Relaxed point defects in DyAl3C3 (Pbca)

Each is one defect in a periodic cell, named by the atoms that it adds and removes. Nearby atoms may have rearranged, and its site needn't be the most stable one. Unless it was free, the lattice is the bulk crystal's, which may come from another functional.

One C vacancy (Al48C47Dy16, charge +4), relaxed in r2SCAN+rVV10:
111
Lattice="6.8325 -5.9134 0 6.8325 5.9134 0 0 0 17.2336" pbc="T T T"
Dy 7.687 -4.45 0.003
Dy 4.279 1.479 0.005
Dy 11.091 1.479 0.003
C 7.689 3.455 1.501
C 4.26 -2.465 1.664
C 7.686 -2.466 1.7
C 2.557 0.489 1.674
C 5.988 0.498 1.673
C 9.384 0.5 1.677
C 12.813 0.488 1.67
C 4.276 3.449 1.669
Al 5.97 -3.454 2.277
Al 9.4 -3.451 2.279
Al 0.854 -0.567 2.291
Al 4.268 -0.495 2.269
Al 7.686 -0.494 2.276
Al 11.102 -0.493 2.27
Al 6.045 2.499 2.291
Al 9.328 2.503 2.294
Al 7.686 -2.466 4.107
Al 4.245 -2.446 4.083
Al 2.548 0.463 4.074
Al 5.951 0.498 4.071
Al 9.42 0.498 4.065
Al 12.823 0.462 4.084
Al 4.294 3.467 4.074
C 5.966 -3.459 4.297
C 9.405 -3.459 4.299
C 0.853 -0.502 4.288
C 4.264 -0.493 4.276
C 7.685 -0.486 4.298
C 11.107 -0.494 4.277
C 5.982 2.461 4.289
C 9.389 2.461 4.292
Al 7.685 3.455 4.49
Al 5.619 -3.66 6.178
Al 7.685 -0.076 6.177
Al 2.922 2.253 6.178
Al 4.306 -0.51 6.256
Al 11.068 -0.511 6.256
Al 0.854 -0.404 6.272
Al 5.954 2.433 6.275
Al 9.418 2.43 6.277
C 7.686 3.462 6.921
C 4.276 -2.467 7.065
C 2.562 0.511 7.072
C 5.98 0.472 7.066
C 9.392 0.47 7.064
C 12.809 0.508 7.071
C 4.27 3.442 7.07
Dy 2.551 -1.507 8.585
Dy 5.988 4.404 8.594
Dy 7.685 -4.519 8.741
Dy 5.906 -1.433 8.727
Dy 9.459 -1.425 8.719
Dy 4.252 1.487 8.687
Dy 7.685 1.474 8.685
Dy 11.118 1.488 8.692
C 9.385 -3.453 10.226
C 0.856 -0.48 10.173
C 4.285 -0.508 10.198
C 7.686 -0.503 10.195
C 11.078 -0.505 10.194
C 9.387 2.475 10.226
C 5.98 -3.456 10.274
C 5.982 2.474 10.307
Al 4.23 -2.457 10.965
Al 7.702 -2.448 10.955
Al 12.806 0.447 10.964
Al 2.565 0.468 10.969
Al 5.989 0.474 10.975
Al 9.379 0.508 10.983
Al 4.259 3.462 10.962
Al 7.714 3.477 10.959
Al 5.978 -3.447 12.833
Al 5.981 2.472 12.809
C 4.273 -2.46 12.946
C 7.684 -2.465 12.946
C 2.566 0.496 12.946
C 5.981 0.499 12.948
C 12.804 0.495 12.942
C 4.267 3.453 12.945
C 7.686 3.464 12.944
Al 9.392 -3.446 12.952
Al 4.278 -0.493 13.037
Al 7.684 -0.498 13.049
Al 11.093 -0.494 13.037
C 9.389 0.497 12.953
Al 9.391 2.472 13.007
Al 0.852 -0.486 13.085
Al 4.295 -2.481 14.931
Al 7.669 -2.492 14.933
Al 2.575 0.513 14.942
Al 5.977 0.53 14.932
Al 9.393 0.5 14.94
Al 12.796 0.531 14.936
Al 4.287 3.425 14.929
Al 7.658 3.429 14.929
C 0.849 -0.483 15.596
C 4.279 -0.49 15.624
C 7.683 -0.5 15.616
C 11.096 -0.492 15.625
C 9.397 2.465 15.625
C 5.976 -3.449 15.711
C 9.394 -3.448 15.666
C 5.971 2.464 15.7
Dy 2.558 -1.483 17.194
Dy 5.978 -1.476 17.207
Dy 9.395 -1.484 17.198
Dy 7.687 1.478 17.218
Dy 5.98 4.437 17.205

One C vacancy (Al48C47Dy16, charge +2), loosely relaxed in r2SCAN+rVV10:
111
Lattice="6.8325 -5.9134 0 6.8325 5.9134 0 0 0 17.2336" pbc="T T T"
Dy 5.975 -1.469 0.012
Dy 4.277 1.489 0.003
Dy 11.09 1.488 0.001
Dy 5.98 4.44 0.014
C 2.555 0.485 1.54
C 9.38 0.49 1.539
C 7.698 3.448 1.537
C 7.696 -2.471 1.644
C 4.255 -2.462 1.687
C 5.99 0.496 1.682
C 12.814 0.491 1.686
C 4.264 3.45 1.688
Al 9.38 -3.503 2.3
Al 5.989 -3.443 2.282
Al 0.908 -0.531 2.31
Al 4.222 -0.462 2.296
Al 7.736 -0.488 2.303
Al 11.045 -0.465 2.296
Al 9.336 2.431 2.309
Al 6.036 2.49 2.297
Al 4.253 -2.459 4.083
Al 5.971 0.489 4.097
Al 12.816 0.471 4.072
Al 4.283 3.452 4.084
Al 7.685 -2.471 4.185
C 5.969 -3.459 4.294
C 9.401 -3.456 4.308
C 0.852 -0.501 4.303
C 4.269 -0.498 4.294
C 7.686 -0.5 4.307
C 11.107 -0.501 4.293
C 5.98 2.455 4.295
C 9.391 2.456 4.304
Al 2.559 0.473 4.427
Al 9.408 0.487 4.434
Al 7.684 3.446 4.45
Al 5.789 -3.559 6.231
Al 9.554 -3.472 6.259
Al 4.332 -0.524 6.28
Al 11.139 -0.522 6.281
Al 0.803 -0.441 6.293
Al 7.637 -0.375 6.267
Al 5.942 2.424 6.279
Al 9.43 2.484 6.292
C 2.56 0.512 6.949
C 9.4 0.479 6.937
C 7.678 3.462 6.952
C 4.277 -2.461 7.082
C 5.966 0.472 7.077
C 12.804 0.5 7.081
C 4.287 3.449 7.09
Dy 2.543 -1.496 8.576
Dy 7.686 1.474 8.611
Dy 5.995 4.395 8.616
Dy 7.681 -4.489 8.683
Dy 5.928 -1.46 8.72
Dy 9.447 -1.435 8.685
Dy 4.25 1.472 8.65
Dy 11.115 1.473 8.665
C 9.379 -3.442 10.148
C 0.864 -0.476 10.151
C 7.696 -0.49 10.158
C 9.381 2.477 10.16
C 5.984 -3.457 10.268
C 4.277 -0.497 10.273
C 11.078 -0.497 10.271
C 5.987 2.47 10.288
Al 4.208 -2.493 10.945
Al 7.729 -2.437 10.947
Al 2.53 0.51 10.949
Al 6.028 0.486 10.944
Al 12.842 0.452 10.94
Al 4.236 3.42 10.945
Al 7.732 3.481 10.944
Al 9.342 0.543 10.958
Al 5.979 -3.444 12.796
Al 4.275 -0.487 12.804
Al 11.092 -0.488 12.807
Al 5.984 2.475 12.79
C 4.272 -2.457 12.928
C 7.686 -2.459 12.933
C 2.565 0.501 12.932
C 5.981 0.502 12.928
C 9.389 0.502 12.937
C 12.805 0.498 12.925
C 4.268 3.456 12.929
C 7.688 3.464 12.932
Al 9.394 -3.442 13.114
Al 0.852 -0.482 13.115
Al 7.683 -0.49 13.116
Al 9.393 2.474 13.122
Al 7.638 -2.49 14.927
Al 4.318 -2.432 14.917
Al 2.611 0.466 14.927
Al 5.933 0.525 14.916
Al 9.437 0.467 14.928
Al 12.762 0.522 14.918
Al 7.636 3.429 14.925
Al 4.318 3.478 14.918
C 9.403 2.463 15.548
C 9.399 -3.453 15.561
C 0.844 -0.49 15.56
C 7.676 -0.498 15.562
C 5.969 -3.444 15.694
C 4.284 -0.489 15.689
C 11.109 -0.489 15.69
C 5.966 2.471 15.686
Dy 7.687 -4.451 17.207
Dy 2.562 -1.496 17.209
Dy 9.397 -1.493 17.209
Dy 7.686 1.481 17.201

One C vacancy (Al48C47Dy16, charge +3, atomic moments summing to 0.4 μB), loosely relaxed in r2SCAN+rVV10:
111
Lattice="6.8325 -5.9134 0 6.8325 5.9134 0 0 0 17.2336" pbc="T T T"
Dy 7.684 -4.451 0
Dy 4.283 1.486 0.008
Dy 11.092 1.487 0.007
C 7.69 3.453 1.508
C 4.261 -2.46 1.659
C 7.687 -2.466 1.673
C 2.558 0.488 1.668
C 5.99 0.5 1.675
C 9.383 0.499 1.668
C 12.813 0.491 1.676
C 4.273 3.453 1.665
Al 5.972 -3.445 2.284
Al 9.397 -3.449 2.286
Al 0.856 -0.564 2.299
Al 4.269 -0.494 2.279
Al 7.688 -0.5 2.285
Al 11.098 -0.492 2.279
Al 6.038 2.503 2.299
Al 9.337 2.501 2.301
Al 7.687 -2.464 4.144
Al 4.249 -2.449 4.126
Al 2.552 0.469 4.099
Al 5.959 0.499 4.097
Al 9.413 0.499 4.097
Al 12.82 0.468 4.101
Al 4.291 3.464 4.115
C 5.97 -3.456 4.301
C 9.403 -3.456 4.303
C 0.854 -0.5 4.296
C 4.266 -0.491 4.285
C 7.686 -0.488 4.303
C 11.105 -0.492 4.285
C 5.983 2.462 4.294
C 9.389 2.462 4.297
Al 7.685 3.454 4.512
Al 5.71 -3.611 6.213
Al 7.683 -0.183 6.215
Al 2.834 2.306 6.213
Al 4.296 -0.499 6.267
Al 11.081 -0.499 6.266
Al 0.852 -0.407 6.281
Al 5.945 2.424 6.282
Al 9.425 2.429 6.283
C 7.682 3.459 6.919
C 4.274 -2.465 7.06
C 2.562 0.508 7.066
C 5.975 0.477 7.068
C 9.396 0.479 7.056
C 12.809 0.503 7.074
C 4.272 3.443 7.067
Dy 2.548 -1.502 8.578
Dy 5.988 4.408 8.59
Dy 7.687 -4.507 8.735
Dy 5.915 -1.447 8.705
Dy 9.452 -1.432 8.694
Dy 4.25 1.48 8.688
Dy 7.688 1.472 8.674
Dy 11.114 1.477 8.692
C 9.387 -3.448 10.24
C 0.856 -0.486 10.174
C 4.277 -0.504 10.194
C 7.687 -0.498 10.189
C 11.083 -0.501 10.193
C 9.386 2.473 10.233
C 5.979 -3.456 10.289
C 5.985 2.467 10.312
Al 7.7 -2.437 10.946
Al 4.264 3.472 10.949
Al 7.712 3.484 10.946
Al 4.23 -2.447 10.951
Al 12.807 0.436 10.956
Al 2.563 0.461 10.959
Al 5.984 0.46 10.961
Al 9.383 0.498 10.968
Al 5.977 -3.449 12.792
Al 5.981 2.469 12.777
Al 9.392 -3.447 12.897
C 4.272 -2.461 12.937
C 7.684 -2.465 12.94
C 2.564 0.495 12.941
C 5.98 0.497 12.939
C 9.39 0.495 12.945
C 12.805 0.495 12.938
C 4.268 3.452 12.936
C 7.685 3.46 12.938
Al 4.275 -0.493 13.041
Al 7.683 -0.497 13.046
Al 11.096 -0.494 13.044
Al 9.391 2.469 12.96
Al 0.852 -0.488 13.077
Al 4.292 -2.486 14.922
Al 7.672 -2.5 14.927
Al 2.57 0.517 14.936
Al 5.975 0.535 14.927
Al 9.394 0.503 14.935
Al 12.8 0.537 14.931
Al 4.283 3.419 14.922
Al 7.661 3.419 14.923
C 0.848 -0.488 15.589
C 4.277 -0.489 15.614
C 7.681 -0.5 15.605
C 11.1 -0.491 15.615
C 9.399 2.461 15.63
C 9.395 -3.452 15.673
C 5.975 -3.447 15.713
C 5.97 2.465 15.699
Dy 2.554 -1.491 17.189
Dy 5.976 -1.476 17.204
Dy 9.395 -1.488 17.191
Dy 7.685 1.485 17.219
Dy 5.983 4.432 17.204

One Dy vacancy (Al48C48Dy15, charge -3), relaxed in r2SCAN+rVV10:
111
Lattice="6.8325 -5.9134 0 6.8325 5.9134 0 0 0 17.2336" pbc="T T T"
Dy 6.007 -1.538 0.001
Dy 9.37 -1.545 0
Dy 2.535 -1.409 0.018
Dy 6.013 4.506 0.022
C 5.998 0.497 1.521
C 9.384 0.502 1.518
C 4.312 -2.478 1.602
C 4.229 3.431 1.656
C 7.691 3.46 1.68
C 7.684 -2.379 1.781
C 2.632 0.44 1.783
C 12.741 0.447 1.788
Al 6.042 -3.491 2.249
Al 9.31 -3.506 2.243
Al 4.371 -0.503 2.315
Al 11.002 -0.482 2.313
Al 0.856 -0.412 2.256
Al 7.69 -0.399 2.328
Al 5.962 2.406 2.284
Al 9.435 2.418 2.291
Al 7.688 -2.442 4.056
Al 2.584 0.47 4.056
Al 12.791 0.469 4.055
Al 4.242 3.43 4.121
Al 7.688 3.466 4.069
Al 4.297 -2.481 4.249
C 5.992 -3.467 4.292
C 9.383 -3.467 4.291
C 0.855 -0.494 4.296
C 4.299 -0.511 4.316
C 7.688 -0.47 4.327
C 11.077 -0.515 4.315
C 5.975 2.47 4.291
C 9.398 2.467 4.296
Al 5.982 0.502 4.541
Al 9.395 0.498 4.554
Al 6.002 -3.473 6.273
Al 9.389 -3.462 6.269
Al 7.683 -0.564 6.309
Al 0.855 -0.488 6.277
Al 4.212 -0.511 6.299
Al 11.168 -0.53 6.296
Al 5.983 2.541 6.292
Al 9.376 2.533 6.298
C 5.971 0.501 6.912
C 9.399 0.498 6.907
C 4.264 -2.467 7.023
C 7.689 -2.474 7.07
C 2.568 0.488 7.073
C 12.812 0.482 7.074
C 4.283 3.447 7.071
C 7.683 3.461 7.082
Dy 7.688 -4.434 8.597
Dy 2.56 -1.465 8.641
Dy 5.98 -1.499 8.617
Dy 9.393 -1.494 8.615
Dy 4.262 1.476 8.608
Dy 7.685 1.482 8.595
Dy 11.114 1.473 8.607
Dy 5.984 4.448 8.65
C 7.687 -0.498 10.148
C 5.98 -3.447 10.152
C 9.389 -3.448 10.151
C 0.86 -0.485 10.178
C 9.392 2.45 10.224
C 4.277 -0.495 10.32
C 11.095 -0.488 10.323
C 5.987 2.451 10.311
Al 4.297 -2.513 10.936
Al 6.036 0.45 10.935
Al 9.335 0.486 10.941
Al 4.215 3.416 10.932
Al 7.72 3.492 10.94
Al 7.688 -2.472 10.966
Al 2.501 0.539 10.961
Al 12.878 0.54 10.96
Al 4.248 -0.48 12.739
Al 11.126 -0.48 12.728
Al 5.983 2.454 12.733
C 7.689 -2.47 12.947
C 4.247 -2.448 12.918
C 2.556 0.508 12.946
C 5.978 0.483 12.942
C 9.396 0.479 12.945
C 12.819 0.507 12.944
Al 9.392 2.453 12.933
C 7.687 3.429 12.918
C 4.299 3.467 12.915
Al 5.959 -3.431 13.201
Al 9.421 -3.43 13.203
Al 0.855 -0.508 13.184
Al 7.685 -0.517 13.198
Al 4.197 -2.397 14.92
Al 5.9 0.517 14.939
Al 9.477 0.486 14.946
Al 7.662 3.377 14.919
Al 4.37 3.502 14.915
Al 7.688 -2.561 14.996
Al 2.526 0.518 14.983
Al 12.847 0.517 14.981
C 5.902 -3.403 15.449
C 9.479 -3.402 15.448
C 0.853 -0.571 15.461
C 7.69 -0.515 15.554
C 9.389 2.456 15.627
C 4.229 -0.477 15.729
C 11.148 -0.484 15.731
C 5.979 2.46 15.703
Dy 4.218 1.484 17.23
Dy 7.691 1.472 17.208
Dy 11.163 1.485 17.226

One Al vacancy (Al47C48Dy16, charge -3), relaxed in r2SCAN+rVV10:
111
Lattice="6.8325 -5.9134 0 6.8325 5.9134 0 0 0 17.2336" pbc="T T T"
Dy 6.031 -1.454 0.246
Dy 7.675 1.414 0.191
Dy 9.334 -1.441 0.257
C 2.536 0.441 1.494
C 12.839 0.441 1.497
C 7.691 -2.668 1.636
C 5.82 0.607 1.638
C 9.547 0.601 1.637
C 7.686 3.464 1.604
C 4.294 -2.428 1.68
C 4.238 3.486 1.661
Al 5.98 -3.599 2.3
Al 9.398 -3.597 2.304
Al 0.856 -0.466 2.308
Al 4.166 -0.429 2.3
Al 11.206 -0.435 2.3
Al 5.935 2.529 2.292
Al 9.427 2.523 2.293
Al 7.689 -2.321 3.826
Al 6.104 0.426 3.834
Al 9.27 0.425 3.837
Al 4.289 -2.456 4.133
Al 4.253 3.455 4.174
C 6.007 -3.437 4.279
C 9.366 -3.44 4.282
C 0.854 -0.496 4.304
C 4.295 -0.478 4.282
C 11.079 -0.477 4.281
C 5.973 2.44 4.277
C 9.401 2.441 4.278
Al 7.686 3.432 4.275
C 7.686 -0.495 4.387
Al 2.575 0.501 4.545
Al 12.8 0.504 4.535
Al 9.34 -3.354 6.269
Al 6.027 -3.35 6.267
Al 0.849 -0.548 6.299
Al 4.376 -0.504 6.267
Al 7.684 -0.486 6.3
Al 11.003 -0.498 6.267
Al 5.954 2.408 6.259
Al 9.423 2.412 6.258
C 2.565 0.497 6.891
C 12.804 0.499 6.893
C 7.685 3.425 7.002
C 4.246 3.455 7.034
C 4.3 -2.456 7.056
C 9.403 0.497 7.147
C 7.681 -2.447 7.158
C 5.975 0.492 7.15
Dy 7.687 -4.434 8.585
Dy 2.569 -1.482 8.595
Dy 9.388 -1.463 8.637
Dy 4.254 1.486 8.581
Dy 7.687 1.489 8.595
Dy 11.115 1.485 8.58
Dy 5.965 4.421 8.605
Dy 5.987 -1.466 8.651
C 9.388 -3.469 10.176
C 0.854 -0.504 10.163
C 5.967 2.479 10.205
C 9.398 2.48 10.157
C 5.987 -3.466 10.321
C 4.249 -0.49 10.315
C 11.114 -0.497 10.306
C 7.692 -0.485 10.373
Al 4.221 -2.491 10.942
Al 7.737 -2.514 10.948
Al 2.512 0.515 10.947
Al 12.854 0.457 10.935
Al 5.954 0.551 10.933
Al 9.422 0.569 10.94
Al 4.249 3.403 10.95
Al 7.701 3.453 10.952
Al 7.687 -0.487 12.682
Al 5.983 -3.447 12.798
Al 4.266 -0.491 12.793
Al 11.098 -0.494 12.819
C 4.271 -2.462 12.939
C 7.684 -2.45 12.948
C 2.553 0.493 12.943
C 5.978 0.493 12.943
C 9.392 0.494 12.948
C 12.814 0.49 12.936
C 4.262 3.45 12.945
C 7.689 3.438 12.948
Al 5.969 2.461 13.046
Al 0.851 -0.508 13.144
Al 9.38 -3.445 13.181
Al 9.406 2.457 13.193
Al 4.36 -2.416 14.943
Al 2.616 0.455 14.933
Al 12.762 0.528 14.921
Al 7.637 -2.391 14.963
Al 6.009 0.437 14.958
Al 9.358 0.411 14.964
Al 7.665 3.396 14.965
Al 4.255 3.51 14.954
C 9.386 -3.447 15.516
C 0.851 -0.515 15.534
C 9.411 2.45 15.531
C 5.964 2.449 15.601
C 5.984 -3.432 15.674
C 4.289 -0.5 15.689
C 11.094 -0.489 15.68
C 7.68 -0.493 15.776
Dy 7.687 -4.428 17.199
Dy 2.568 -1.483 17.212
Dy 4.269 1.484 17.201
Dy 11.097 1.484 17.2
Dy 5.975 4.444 17.217

One Al vacancy (Al47C48Dy16, charge -2, atomic moments summing to 0.6 μB), loosely relaxed in r2SCAN+rVV10:
111
Lattice="6.8325 -5.9134 0 6.8325 5.9134 0 0 0 17.2336" pbc="T T T"
Dy 6.024 -1.456 0.221
Dy 9.338 -1.445 0.224
Dy 7.677 1.396 0.194
C 2.531 0.446 1.49
C 12.845 0.446 1.499
C 7.691 -2.666 1.63
C 9.559 0.59 1.642
C 7.688 3.455 1.592
C 4.281 -2.433 1.671
C 5.807 0.602 1.651
C 4.248 3.477 1.651
Al 5.966 -3.585 2.305
Al 9.413 -3.585 2.308
Al 0.857 -0.475 2.317
Al 4.155 -0.441 2.309
Al 11.215 -0.448 2.307
Al 5.945 2.532 2.303
Al 9.42 2.518 2.304
Al 7.688 -2.336 3.825
Al 6.088 0.418 3.84
Al 9.288 0.417 3.842
Al 4.285 -2.465 4.159
Al 4.257 3.448 4.202
C 6.008 -3.439 4.28
C 9.366 -3.44 4.284
C 0.855 -0.5 4.308
C 4.289 -0.484 4.287
C 11.086 -0.483 4.285
C 5.976 2.433 4.285
C 9.399 2.431 4.287
Al 7.688 3.427 4.307
C 7.688 -0.497 4.379
Al 2.573 0.499 4.559
Al 12.802 0.501 4.553
Al 6.027 -3.353 6.269
Al 9.338 -3.353 6.272
Al 0.85 -0.543 6.305
Al 4.376 -0.506 6.273
Al 7.683 -0.47 6.3
Al 11.006 -0.499 6.271
Al 5.953 2.403 6.267
Al 9.424 2.411 6.268
C 2.566 0.501 6.892
C 12.804 0.501 6.899
C 7.684 3.427 6.998
C 4.247 3.455 7.03
C 4.299 -2.457 7.054
C 7.679 -2.434 7.143
C 9.404 0.497 7.143
C 5.975 0.49 7.152
Dy 7.689 -4.423 8.582
Dy 2.567 -1.487 8.592
Dy 9.388 -1.46 8.637
Dy 4.256 1.49 8.584
Dy 7.69 1.495 8.597
Dy 11.109 1.486 8.584
Dy 5.964 4.412 8.603
Dy 5.987 -1.466 8.656
C 9.386 -3.462 10.177
C 0.854 -0.494 10.156
C 5.972 2.48 10.201
C 9.396 2.485 10.161
C 5.987 -3.464 10.317
C 4.25 -0.487 10.321
C 11.11 -0.496 10.313
C 7.693 -0.481 10.363
Al 4.221 -2.491 10.939
Al 7.733 -2.506 10.945
Al 2.51 0.519 10.941
Al 12.855 0.459 10.931
Al 5.96 0.555 10.932
Al 9.415 0.572 10.938
Al 4.256 3.4 10.947
Al 7.698 3.461 10.949
Al 7.686 -0.485 12.689
Al 5.981 -3.445 12.793
Al 4.268 -0.488 12.772
Al 11.097 -0.491 12.796
C 4.271 -2.459 12.937
C 7.683 -2.449 12.947
C 2.555 0.496 12.938
C 5.978 0.496 12.942
C 9.391 0.497 12.946
C 12.812 0.494 12.932
C 7.688 3.444 12.946
C 4.263 3.452 12.942
Al 0.851 -0.502 13.131
Al 5.97 2.464 13.06
Al 9.382 -3.443 13.158
Al 9.404 2.461 13.174
Al 4.352 -2.414 14.937
Al 2.617 0.453 14.927
Al 12.757 0.527 14.916
Al 4.253 3.516 14.947
Al 7.64 -2.401 14.956
Al 6.006 0.438 14.951
Al 9.36 0.414 14.957
Al 7.67 3.398 14.96
C 9.391 -3.446 15.529
C 0.849 -0.508 15.532
C 9.408 2.451 15.536
C 5.967 2.455 15.596
C 5.98 -3.428 15.679
C 4.292 -0.496 15.698
C 11.09 -0.485 15.69
C 7.679 -0.496 15.769
Dy 7.685 -4.443 17.195
Dy 2.565 -1.49 17.213
Dy 4.269 1.486 17.195
Dy 11.103 1.485 17.201
Dy 5.979 4.445 17.22

One interstitial C atom (Al48C49Dy16, charge +2), loosely relaxed in r2SCAN+rVV10:
113
Lattice="6.8325 -5.9134 0 6.8325 5.9134 0 0 0 17.2336" pbc="T T T"
Dy 2.566 -1.515 0.058
Dy 5.975 4.4 0.057
C 7.667 -2.995 1.544
C 2.592 0.434 1.518
C 12.775 0.43 1.524
C 5.966 0.548 1.525
C 9.415 0.561 1.52
C 4.299 -2.476 1.666
C 4.238 3.434 1.695
C 7.687 3.444 1.704
C 7.709 -1.803 1.942
Al 4.305 -0.452 2.345
Al 0.851 -0.44 2.336
Al 11.065 -0.438 2.342
Al 5.951 2.425 2.324
Al 9.432 2.434 2.328
Al 5.801 -3.677 2.37
Al 2.72 2.235 2.371
Al 7.698 0.006 2.468
Al 7.686 3.454 4.116
Al 4.27 -2.443 4.241
Al 4.268 3.472 4.174
C 5.985 -3.451 4.315
C 9.386 -3.451 4.316
C 0.854 -0.495 4.326
C 4.273 -0.482 4.335
C 11.099 -0.482 4.333
C 5.973 2.478 4.327
C 9.398 2.476 4.331
Al 7.687 -2.423 4.427
C 7.686 -0.427 4.386
Al 2.554 0.479 4.576
Al 5.95 0.522 4.624
Al 9.424 0.521 4.63
Al 12.819 0.478 4.571
Al 5.95 -3.407 6.32
Al 9.431 -3.4 6.32
Al 0.853 -0.57 6.327
Al 4.264 -0.555 6.34
Al 11.112 -0.566 6.336
Al 5.985 2.561 6.319
Al 9.376 2.556 6.323
Al 7.684 -0.502 6.371
C 2.564 0.489 6.922
C 5.968 0.508 6.934
C 9.404 0.505 6.93
C 12.81 0.487 6.925
C 7.687 -2.458 6.994
C 4.269 -2.459 7.08
C 4.273 3.456 7.103
C 7.685 3.461 7.117
Dy 7.688 -4.446 8.572
Dy 4.276 1.469 8.59
Dy 7.685 1.485 8.599
Dy 11.098 1.468 8.587
Dy 2.558 -1.483 8.685
Dy 5.973 -1.484 8.682
Dy 9.4 -1.482 8.683
Dy 5.983 4.428 8.686
C 5.982 -3.465 10.146
C 5.979 2.447 10.148
C 9.395 2.446 10.14
C 9.39 -3.466 10.151
C 0.855 -0.501 10.292
C 4.273 -0.507 10.316
C 7.686 -0.507 10.288
C 11.1 -0.504 10.318
Al 4.264 -2.552 10.936
Al 7.686 -2.537 10.936
Al 2.553 0.535 10.921
Al 5.989 0.542 10.926
Al 9.383 0.545 10.927
Al 12.822 0.538 10.919
Al 4.276 3.362 10.936
Al 7.689 3.372 10.944
Al 0.853 -0.519 12.745
Al 4.277 -0.52 12.685
Al 7.686 -0.519 12.738
Al 11.095 -0.519 12.68
C 4.274 -2.486 12.919
C 7.687 -2.487 12.922
C 2.568 0.468 12.913
C 5.981 0.468 12.916
C 9.392 0.469 12.916
C 12.804 0.469 12.911
C 4.268 3.428 12.918
C 7.687 3.427 12.918
Al 5.98 -3.475 13.066
Al 9.394 -3.475 13.051
Al 5.978 2.438 13.112
Al 9.396 2.439 13.124
Al 4.276 -2.432 14.907
Al 7.688 -2.442 14.914
Al 2.595 0.386 14.882
Al 5.976 0.412 14.893
Al 9.397 0.41 14.892
Al 12.777 0.385 14.879
Al 4.267 3.478 14.906
Al 7.683 3.471 14.906
C 5.975 2.439 15.527
C 9.398 2.44 15.515
C 5.983 -3.479 15.564
C 9.391 -3.479 15.569
C 0.85 -0.553 15.658
C 4.287 -0.529 15.714
C 7.687 -0.525 15.704
C 11.085 -0.531 15.715
Dy 7.686 -4.575 17.049
Dy 5.948 -1.463 17.218
Dy 9.428 -1.465 17.212
Dy 4.266 1.465 17.168
Dy 7.686 1.483 17.153
Dy 11.108 1.466 17.163

One interstitial C atom (Al48C49Dy16, charge +4), loosely relaxed in r2SCAN+rVV10:
113
Lattice="6.8325 -5.9134 0 6.8325 5.9134 0 0 0 17.2336" pbc="T T T"
C 7.68 -2.452 1.536
C 2.467 0.484 1.527
C 7.788 3.45 1.521
C 9.384 0.462 1.551
C 5.558 1.008 1.612
C 4.189 3.317 1.577
C 4.306 -2.401 1.679
C 12.781 0.446 1.665
C 4.888 2.19 1.664
Al 6.009 -3.415 2.337
Al 9.433 2.461 2.345
Al 9.214 -3.578 2.377
Al 0.887 -0.545 2.354
Al 4.098 -0.402 2.359
Al 11.06 -0.406 2.367
Al 8.019 -0.698 2.456
Al 6.629 2.448 2.653
Al 4.294 -2.444 4.192
Al 12.826 0.485 4.21
C 5.982 -3.459 4.326
C 9.407 -3.45 4.332
C 4.272 -0.476 4.329
C 7.698 -0.498 4.341
C 11.111 -0.516 4.319
C 9.415 2.47 4.345
C 0.864 -0.487 4.353
C 6.054 2.478 4.435
Al 4.301 3.425 4.509
Al 7.678 -2.487 4.598
Al 2.56 0.494 4.565
Al 5.977 0.483 4.605
Al 9.416 0.507 4.583
Al 7.763 3.504 4.761
Al 5.919 -3.483 6.323
Al 9.417 -3.445 6.349
Al 4.259 -0.564 6.337
Al 11.169 -0.489 6.332
Al 7.704 -0.5 6.361
Al 0.799 -0.409 6.358
Al 5.991 2.467 6.398
Al 9.498 2.477 6.359
C 7.686 -2.473 6.932
C 2.559 0.494 6.948
C 5.986 0.473 6.933
C 9.423 0.492 6.934
C 7.718 3.472 6.949
C 4.288 3.457 6.969
C 4.287 -2.471 7.105
C 12.799 0.504 7.091
Dy 7.681 -4.432 8.633
Dy 2.553 -1.476 8.646
Dy 5.976 -1.491 8.646
Dy 9.41 -1.485 8.636
Dy 4.27 1.456 8.61
Dy 7.692 1.467 8.636
Dy 11.109 1.476 8.651
Dy 5.976 4.433 8.659
C 9.399 -3.459 10.123
C 4.262 -0.488 10.141
C 5.968 2.445 10.138
C 9.376 2.461 10.214
C 5.975 -3.444 10.258
C 0.845 -0.503 10.28
C 7.686 -0.499 10.252
C 11.092 -0.508 10.264
Al 7.73 -2.501 10.912
Al 4.24 -2.423 10.919
Al 2.597 0.516 10.914
Al 5.926 0.503 10.911
Al 9.386 0.506 10.905
Al 12.797 0.5 10.9
Al 4.256 3.386 10.915
Al 7.648 3.394 10.916
Al 5.958 -3.454 12.744
Al 0.826 -0.509 12.673
Al 7.675 -0.505 12.707
Al 11.088 -0.501 12.72
Al 9.372 2.453 12.84
C 4.248 -2.475 12.898
C 7.665 -2.469 12.892
C 2.534 0.479 12.882
C 5.967 0.478 12.887
C 9.378 0.482 12.895
C 12.792 0.49 12.894
C 4.253 3.444 12.886
C 7.665 3.44 12.896
Al 4.25 -0.503 13.048
Al 5.958 2.45 13.021
Al 9.376 -3.459 13.075
Al 2.393 0.397 14.825
Al 6.042 0.436 14.849
Al 4.27 3.542 14.846
Al 4.244 -2.538 14.878
Al 7.593 -2.458 14.866
Al 9.381 0.477 14.869
Al 12.784 0.48 14.873
Al 7.69 3.474 14.872
C 9.336 -3.456 15.469
C 4.242 -0.532 15.49
C 5.95 2.449 15.526
C 9.359 2.44 15.641
C 5.938 -3.448 15.683
C 0.796 -0.522 15.686
C 7.659 -0.511 15.684
C 11.085 -0.495 15.676
Dy 4.132 1.404 16.797
Dy 9.329 -1.487 17.12
Dy 7.682 1.488 17.143
Dy 7.645 -4.484 17.22
Dy 2.564 -1.502 17.223
Dy 5.935 -1.541 17.176
Dy 11.092 1.436 17.21
Dy 5.979 4.398 17.191
